Relaxed structures from a DFT study of interstitial Si at the 90° Shockley partial in Si (Fd-3m)

They can include metastable forms and reference structures, such as a clean host or a free molecule. Learned potentials proposed many of the starting structures, and made any amorphous part.

The defect in the dipole's cell (Si577, charge -1, net moment 1 μB), relaxed in r2SCAN:
577
Lattice="18.8602 -18.9094 0.0129 21.0645 18.9094 -0.0214 0 0 15.3992" pbc="T T T"
Si 19.655 -16.152 0.015
Si 21.84 -15.354 0.017
Si 21.743 -12.999 0.012
Si 17.314 -12.192 0.009
Si 23.925 -12.174 0.011
Si 17.272 -9.828 0.008
Si 23.888 -9.837 0.008
Si 19.494 -9.048 0.009
Si 19.515 -6.689 0.011
Si 26.089 -6.733 -0.001
Si 28.299 -6.004 0.017
Si 8.259 -5.892 0.005
Si 15.068 -5.892 0.003
Si 21.738 -5.902 0.01
Si 28.335 -3.692 0.013
Si 34.761 -3.57 0.014
Si 15.16 -3.527 0.003
Si 21.839 -3.544 0.014
Si 3.683 -2.765 0.018
Si 17.431 -2.753 0.007
Si 30.465 -2.783 0.047
Si 24.066 -2.749 0.009
Si 17.727 -0.403 0.015
Si 1.103 0.395 0.032
Si 19.965 0.398 0.002
Si 20.263 2.747 0.009
Si 7.349 2.788 0.001
Si 13.746 2.898 0.018
Si 22.519 3.532 0.01
Si 15.954 3.614 0.009
Si 29.395 5.785 -0.01
Si 22.627 5.891 0.005
Si 16.016 5.95 0.009
Si 18.227 6.719 0.004
Si 24.879 6.654 0.007
Si 24.901 9.025 0
Si 11.642 9.073 -0.008
Si 18.245 9.067 0.005
Si 27.137 9.807 0.005
Si 13.837 9.865 0.027
Si 20.456 9.852 -0.002
Si 20.418 12.209 -0.003
Si 27.106 12.186 -0.004
Si 15.992 12.992 0.004
Si 22.631 12.989 -0.007
Si 22.537 15.349 -0.007
Si 18.079 16.153 -0.003
Si 3.364 -0.404 0.081
Si 7.635 0.424 0.071
Si 13.796 12.209 0.057
Si 13.342 0.617 0.264
Si 11.133 0.619 1.258
Si 31.26 0.398 1.563
Si 11.715 -3.428 1.804
Si 10.582 2.871 1.761
Si 16.342 -16.133 1.934
Si 18.542 -15.344 1.941
Si 18.433 -12.988 1.935
Si 25.033 -12.96 1.923
Si 13.965 -12.186 1.931
Si 20.637 -12.204 1.935
Si 20.593 -9.85 1.933
Si 13.927 -9.815 1.923
Si 27.19 -9.812 1.908
Si 9.435 -9.053 1.933
Si 22.797 -9.059 1.935
Si 29.41 -9.082 1.931
Si 16.158 -9.033 1.936
Si 29.393 -6.76 1.938
Si 16.174 -6.666 1.94
Si 22.808 -6.714 1.936
Si 9.435 -6.647 1.924
Si 18.415 -5.897 1.938
Si 25.017 -5.946 1.929
Si 11.684 -5.828 1.865
Si 25.084 -3.605 1.932
Si 4.836 -3.545 1.945
Si 18.508 -3.536 1.943
Si 27.302 -2.895 1.944
Si 20.753 -2.751 1.935
Si 33.669 -2.772 1.945
Si 14.049 -2.701 1.908
Si 27.545 -0.567 1.915
Si 21.006 -0.398 1.935
Si 33.433 -0.421 1.88
Si 23.265 0.381 1.899
Si 37.729 0.415 1.913
Si 23.626 2.723 1.926
Si 30.685 2.681 1.859
Si 4.088 2.757 1.933
Si 16.966 2.76 1.937
Si 19.194 3.549 1.934
Si 25.935 3.452 1.916
Si 6.238 3.607 1.905
Si 32.897 3.556 1.904
Si 12.715 3.735 1.922
Si 26.009 5.833 1.918
Si 19.3 5.905 1.928
Si 32.81 5.915 1.914
Si 12.739 6.043 1.93
Si 28.28 6.58 1.935
Si 21.527 6.693 1.925
Si 8.35 6.773 1.863
Si 14.95 6.755 1.931
Si 28.28 8.991 1.923
Si 14.948 9.085 1.937
Si 21.558 9.054 1.923
Si 23.786 9.834 1.92
Si 17.148 9.865 1.926
Si 17.105 12.211 1.923
Si 23.757 12.2 1.92
Si 19.302 12.999 1.92
Si 25.982 12.996 1.919
Si 19.203 15.352 1.914
Si 21.395 16.143 1.914
Si 21.094 18.504 1.921
Si 31.55 -5.876 1.992
Si 31.474 -3.508 2.036
Si 7.058 -2.712 1.954
Si 14.521 -0.372 2.008
Si 4.492 0.41 2.001
Si 16.735 0.405 1.962
Si 6.802 -0.344 2.107
Si 29.485 0.202 2.926
Si 11.233 -0.343 3.463
Si 9.475 3.687 3.696
Si 26.084 -9.079 3.842
Si 12.781 -9.028 3.842
Si 12.79 -6.631 3.822
Si 10.655 -2.651 3.752
Si 36.68 -0.39 3.84
Si 26.462 0.293 3.811
Si 1.114 0.401 3.848
Si 34.438 0.42 3.806
Si 27.023 2.613 3.85
Si 13.687 2.785 3.827
Si 34.048 2.768 3.838
Si 29.412 3.223 3.841
Si 22.523 3.534 3.843
Si 36.263 3.565 3.842
Si 22.634 5.897 3.844
Si 9.457 6.011 3.765
Si 31.624 6.635 3.84
Si 18.21 6.697 3.85
Si 24.888 6.664 3.833
Si 18.235 9.049 3.845
Si 24.917 9.042 3.837
Si 20.446 9.84 3.846
Si 27.159 9.836 3.835
Si 20.41 12.197 3.842
Si 27.15 12.233 3.836
Si 16.005 12.99 3.849
Si 22.621 12.98 3.841
Si 22.52 15.338 3.838
Si 18.101 16.156 3.84
Si 19.661 -16.148 3.867
Si 21.845 -15.347 3.869
Si 15.098 -12.983 3.857
Si 21.741 -12.997 3.862
Si 17.315 -12.2 3.863
Si 23.932 -12.201 3.858
Si 10.553 -9.875 3.856
Si 23.886 -9.86 3.857
Si 17.272 -9.838 3.859
Si 19.492 -9.059 3.86
Si 26.073 -6.756 3.857
Si 19.51 -6.701 3.86
Si 28.289 -6.055 3.867
Si 15.05 -5.867 3.863
Si 21.729 -5.915 3.861
Si 8.322 -5.813 3.857
Si 28.271 -3.753 3.888
Si 21.819 -3.561 3.858
Si 34.79 -3.572 3.853
Si 15.117 -3.491 3.871
Si 8.31 -3.397 3.851
Si 3.657 -2.773 3.86
Si 24.04 -2.787 3.858
Si 17.407 -2.741 3.87
Si 3.344 -0.411 3.868
Si 17.694 -0.39 3.929
Si 24.24 -0.433 3.851
Si 13.427 0.428 3.901
Si 19.954 0.4 3.883
Si 20.267 2.749 3.857
Si 7.304 2.891 3.856
Si 15.903 3.561 3.856
Si 29.405 5.71 3.855
Si 15.994 5.914 3.853
Si 11.649 6.778 3.852
Si 11.641 9.098 3.858
Si 13.847 9.859 3.855
Si 13.815 12.194 3.863
Si 30.398 -2.874 4.073
Si 7.713 0.6 4.122
Si 29.737 -0.771 4.96
Si 9.913 0.609 5.126
Si 10.453 2.853 5.628
Si 11.704 -3.437 5.738
Si 27.501 -0.677 5.674
Si 33.442 -0.433 5.725
Si 25.895 3.49 5.745
Si 28.258 6.609 5.744
Si 8.362 6.746 5.716
Si 16.335 -16.145 5.794
Si 18.536 -15.353 5.796
Si 18.43 -12.996 5.791
Si 25.03 -12.949 5.797
Si 13.951 -12.203 5.779
Si 20.634 -12.212 5.791
Si 20.585 -9.86 5.788
Si 13.918 -9.829 5.767
Si 27.194 -9.832 5.762
Si 9.43 -9.057 5.778
Si 22.788 -9.075 5.784
Si 29.4 -9.07 5.796
Si 16.151 -9.047 5.781
Si 29.393 -6.751 5.806
Si 9.431 -6.655 5.78
Si 16.173 -6.681 5.779
Si 22.79 -6.735 5.789
Si 24.995 -5.978 5.786
Si 31.604 -6.02 5.836
Si 18.414 -5.907 5.784
Si 11.676 -5.835 5.76
Si 25.015 -3.654 5.799
Si 4.82 -3.563 5.775
Si 18.512 -3.548 5.784
Si 27.212 -2.965 5.804
Si 20.757 -2.756 5.786
Si 33.701 -2.796 5.78
Si 7.028 -2.716 5.767
Si 14.009 -2.694 5.82
Si 21.018 -0.404 5.797
Si 4.329 0.402 5.82
Si 23.245 0.395 5.782
Si 37.771 0.41 5.754
Si 23.603 2.738 5.771
Si 30.656 2.651 5.843
Si 4.091 2.767 5.782
Si 16.951 2.755 5.785
Si 19.187 3.543 5.778
Si 32.874 3.518 5.779
Si 6.246 3.626 5.8
Si 12.664 3.589 5.754
Si 12.709 5.934 5.761
Si 19.297 5.903 5.775
Si 25.991 5.861 5.758
Si 32.793 5.887 5.766
Si 14.917 6.713 5.773
Si 21.528 6.685 5.769
Si 21.556 9.046 5.768
Si 28.269 9.007 5.756
Si 14.932 9.057 5.776
Si 17.141 9.834 5.768
Si 23.786 9.821 5.764
Si 17.111 12.178 5.761
Si 23.752 12.188 5.762
Si 19.304 12.989 5.768
Si 25.974 12.98 5.759
Si 19.213 15.344 5.763
Si 21.406 16.141 5.767
Si 21.152 18.51 5.769
Si 31.582 -3.706 5.886
Si 6.535 -0.38 5.879
Si 16.572 0.413 5.854
Si 14.254 -0.332 5.95
Si 31.276 0.374 6.217
Si 9.816 -0.375 7.309
Si 10.403 -2.684 7.595
Si 26.617 0.328 7.611
Si 34.513 0.356 7.637
Si 9.471 3.674 7.588
Si 9.447 5.997 7.642
Si 19.667 -16.151 7.72
Si 21.85 -15.35 7.72
Si 15.08 -12.998 7.71
Si 21.751 -12.993 7.715
Si 17.301 -12.205 7.715
Si 23.933 -12.164 7.714
Si 10.548 -9.872 7.707
Si 17.262 -9.84 7.711
Si 23.901 -9.824 7.711
Si 12.783 -9.056 7.692
Si 19.485 -9.057 7.713
Si 26.107 -9.043 7.689
Si 12.809 -6.67 7.672
Si 19.505 -6.697 7.715
Si 26.12 -6.705 7.706
Si 8.256 -5.891 7.702
Si 15.063 -5.896 7.705
Si 21.729 -5.91 7.714
Si 28.336 -5.943 7.727
Si 21.816 -3.551 7.721
Si 28.375 -3.6 7.736
Si 34.809 -3.628 7.684
Si 8.182 -3.517 7.695
Si 15.157 -3.53 7.706
Si 3.684 -2.769 7.717
Si 17.428 -2.753 7.71
Si 24.041 -2.766 7.719
Si 17.723 -0.402 7.722
Si 24.341 -0.415 7.673
Si 36.734 -0.409 7.674
Si 1.128 0.397 7.745
Si 19.96 0.4 7.712
Si 20.26 2.75 7.707
Si 27.004 2.677 7.66
Si 34.03 2.7 7.704
Si 7.349 2.785 7.7
Si 13.747 2.897 7.716
Si 29.328 3.419 7.685
Si 22.516 3.534 7.701
Si 36.24 3.547 7.701
Si 15.954 3.617 7.706
Si 29.361 5.814 7.684
Si 22.624 5.894 7.698
Si 16.016 5.954 7.702
Si 31.61 6.635 7.687
Si 11.651 6.739 7.683
Si 18.228 6.72 7.7
Si 24.877 6.654 7.69
Si 24.898 9.025 7.692
Si 11.645 9.06 7.691
Si 18.245 9.067 7.699
Si 13.855 9.814 7.718
Si 20.458 9.848 7.695
Si 27.136 9.803 7.686
Si 13.833 12.139 7.744
Si 20.42 12.203 7.694
Si 27.104 12.184 7.686
Si 16.019 12.946 7.688
Si 22.633 12.984 7.691
Si 22.539 15.343 7.692
Si 18.108 16.134 7.689
Si 30.598 -2.862 7.83
Si 3.379 -0.406 7.787
Si 7.633 0.422 7.771
Si 13.343 0.616 7.964
Si 31.184 -0.625 8.349
Si 11.133 0.617 8.956
Si 33.352 -0.606 9.42
Si 11.714 -3.426 9.504
Si 10.583 2.868 9.461
Si 16.345 -16.147 9.634
Si 18.544 -15.346 9.64
Si 18.435 -12.99 9.635
Si 25.033 -12.964 9.624
Si 13.901 -12.259 9.63
Si 20.64 -12.2 9.635
Si 13.893 -9.866 9.624
Si 20.599 -9.844 9.633
Si 27.187 -9.823 9.61
Si 16.131 -9.065 9.637
Si 29.405 -9.101 9.627
Si 9.43 -9.046 9.631
Si 22.805 -9.045 9.636
Si 29.394 -6.783 9.637
Si 16.159 -6.688 9.641
Si 22.825 -6.695 9.635
Si 9.432 -6.642 9.623
Si 18.402 -5.908 9.641
Si 25.038 -5.914 9.629
Si 11.682 -5.825 9.565
Si 4.834 -3.55 9.646
Si 25.119 -3.563 9.634
Si 18.499 -3.544 9.648
Si 33.748 -2.903 9.631
Si 20.745 -2.752 9.645
Si 14.048 -2.699 9.609
Si 21.017 -0.399 9.64
Si 27.537 -0.439 9.588
Si 23.284 0.387 9.618
Si 37.737 0.402 9.614
Si 23.616 2.734 9.624
Si 4.093 2.754 9.634
Si 16.967 2.766 9.638
Si 32.737 3.372 9.611
Si 25.914 3.475 9.619
Si 6.24 3.604 9.605
Si 19.197 3.553 9.636
Si 12.716 3.731 9.621
Si 32.725 5.791 9.607
Si 19.299 5.91 9.629
Si 25.991 5.853 9.616
Si 12.741 6.037 9.629
Si 28.252 6.624 9.626
Si 14.955 6.742 9.634
Si 21.53 6.692 9.626
Si 8.349 6.765 9.563
Si 28.267 9.02 9.617
Si 14.957 9.067 9.644
Si 21.557 9.053 9.624
Si 23.787 9.829 9.62
Si 17.154 9.854 9.628
Si 17.115 12.196 9.628
Si 23.756 12.196 9.621
Si 19.31 12.988 9.622
Si 25.981 12.99 9.617
Si 19.211 15.338 9.617
Si 21.4 16.136 9.615
Si 21.103 18.498 9.624
Si 31.594 -6.036 9.698
Si 31.581 -3.721 9.746
Si 27.337 -2.798 9.655
Si 7.056 -2.714 9.654
Si 14.521 -0.37 9.711
Si 4.497 0.408 9.709
Si 16.734 0.41 9.667
Si 30.373 2.644 9.664
Si 6.804 -0.346 9.81
Si 29.737 0.346 9.834
Si 11.231 -0.342 11.162
Si 34.314 0.34 11.412
Si 9.476 3.682 11.397
Si 15.078 -13.01 11.548
Si 26.088 -9.069 11.54
Si 12.777 -9.032 11.539
Si 12.788 -6.633 11.52
Si 10.654 -2.649 11.452
Si 36.607 -0.409 11.488
Si 34.009 2.705 11.51
Si 13.689 2.787 11.529
Si 36.229 3.533 11.522
Si 22.634 5.898 11.55
Si 9.457 6.005 11.464
Si 31.613 6.634 11.536
Si 24.887 6.665 11.546
Si 11.649 6.77 11.55
Si 24.914 9.043 11.543
Si 27.155 9.843 11.543
Si 27.147 12.237 11.54
Si 22.62 12.976 11.546
Si 22.517 15.334 11.544
Si 18.105 16.146 11.541
Si 19.667 -16.15 11.564
Si 21.849 -15.346 11.567
Si 21.745 -12.995 11.56
Si 17.299 -12.213 11.556
Si 23.934 -12.197 11.557
Si 10.55 -9.873 11.55
Si 23.892 -9.854 11.556
Si 17.266 -9.848 11.555
Si 19.49 -9.06 11.557
Si 19.516 -6.7 11.558
Si 26.084 -6.741 11.553
Si 28.296 -6.035 11.552
Si 15.047 -5.869 11.563
Si 21.738 -5.903 11.558
Si 8.32 -5.811 11.558
Si 28.319 -3.727 11.564
Si 34.809 -3.607 11.587
Si 15.116 -3.492 11.571
Si 21.839 -3.548 11.559
Si 8.308 -3.396 11.551
Si 30.467 -2.888 11.644
Si 3.655 -2.778 11.563
Si 24.065 -2.755 11.558
Si 17.405 -2.74 11.572
Si 3.341 -0.415 11.573
Si 17.701 -0.388 11.629
Si 24.319 -0.403 11.559
Si 26.567 0.327 11.567
Si 1.108 0.397 11.554
Si 13.425 0.429 11.602
Si 19.967 0.4 11.589
Si 26.993 2.672 11.572
Si 20.272 2.751 11.56
Si 7.305 2.887 11.557
Si 29.321 3.435 11.609
Si 22.53 3.535 11.555
Si 15.904 3.563 11.561
Si 29.359 5.824 11.575
Si 15.995 5.916 11.563
Si 18.211 6.699 11.556
Si 11.642 9.086 11.555
Si 18.234 9.052 11.556
Si 13.857 9.821 11.574
Si 20.447 9.838 11.552
Si 13.834 12.142 11.602
Si 20.409 12.195 11.551
Si 16.014 12.962 11.563
Si 7.715 0.598 11.825
Si 29.919 -0.624 11.939
Si 9.914 0.609 12.829
Si 10.454 2.853 13.33
Si 11.704 -3.435 13.437
Si 27.832 -0.594 13.354
Si 33.432 -0.425 13.425
Si 37.701 0.399 13.428
Si 8.361 6.745 13.412
Si 16.329 -16.147 13.471
Si 18.533 -15.354 13.483
Si 18.429 -12.995 13.483
Si 25.029 -12.95 13.495
Si 13.955 -12.199 13.471
Si 20.635 -12.206 13.485
Si 13.921 -9.826 13.461
Si 20.593 -9.85 13.484
Si 27.193 -9.833 13.458
Si 9.432 -9.052 13.478
Si 22.799 -9.056 13.479
Si 29.4 -9.072 13.486
Si 16.155 -9.044 13.477
Si 29.387 -6.755 13.492
Si 9.432 -6.652 13.478
Si 16.178 -6.678 13.475
Si 22.815 -6.707 13.483
Si 31.584 -5.979 13.522
Si 18.419 -5.903 13.481
Si 25.023 -5.928 13.477
Si 11.677 -5.832 13.458
Si 4.82 -3.563 13.478
Si 25.093 -3.585 13.485
Si 18.521 -3.544 13.481
Si 27.309 -2.876 13.48
Si 20.769 -2.751 13.484
Si 33.674 -2.785 13.481
Si 7.027 -2.717 13.468
Si 14.008 -2.693 13.519
Si 21.05 -0.401 13.496
Si 4.329 0.401 13.52
Si 23.289 0.392 13.493
Si 31.248 0.378 13.472
Si 23.615 2.739 13.487
Si 30.656 2.679 13.463
Si 4.09 2.766 13.481
Si 16.954 2.754 13.488
Si 19.19 3.543 13.481
Si 25.905 3.492 13.495
Si 32.875 3.523 13.45
Si 6.245 3.625 13.499
Si 12.664 3.59 13.456
Si 12.708 5.935 13.464
Si 19.298 5.903 13.479
Si 25.99 5.864 13.479
Si 32.799 5.891 13.456
Si 28.247 6.642 13.491
Si 14.917 6.714 13.488
Si 21.53 6.685 13.476
Si 21.557 9.046 13.474
Si 28.265 9.03 13.474
Si 14.931 9.057 13.505
Si 17.138 9.84 13.484
Si 23.786 9.821 13.471
Si 17.103 12.187 13.489
Si 23.752 12.188 13.467
Si 19.297 12.995 13.475
Si 25.974 12.98 13.465
Si 19.203 15.352 13.476
Si 21.398 16.143 13.471
Si 21.107 18.508 13.457
Si 31.536 -3.657 13.563
Si 6.535 -0.38 13.582
Si 14.254 -0.331 13.649
Si 16.574 0.413 13.552
Si 9.818 -0.375 15.011
Si 30.027 -0.48 15.211
Si 10.405 -2.685 15.295
Si 26.729 0.295 15.289
Si 9.471 3.679 15.288
Si 9.447 6.002 15.341
Si 15.098 -12.976 15.401
Si 10.557 -9.863 15.402
Si 26.09 -9.062 15.383
Si 12.793 -9.046 15.389
Si 12.813 -6.664 15.368
Si 8.184 -3.518 15.395
Si 24.4 -0.402 15.39
Si 36.69 -0.391 15.38
Si 34.468 0.41 15.351
Si 27.064 2.65 15.387
Si 34.06 2.761 15.378
Si 29.402 3.379 15.378
Si 36.267 3.57 15.38
Si 31.633 6.65 15.384
Si 11.65 6.75 15.383
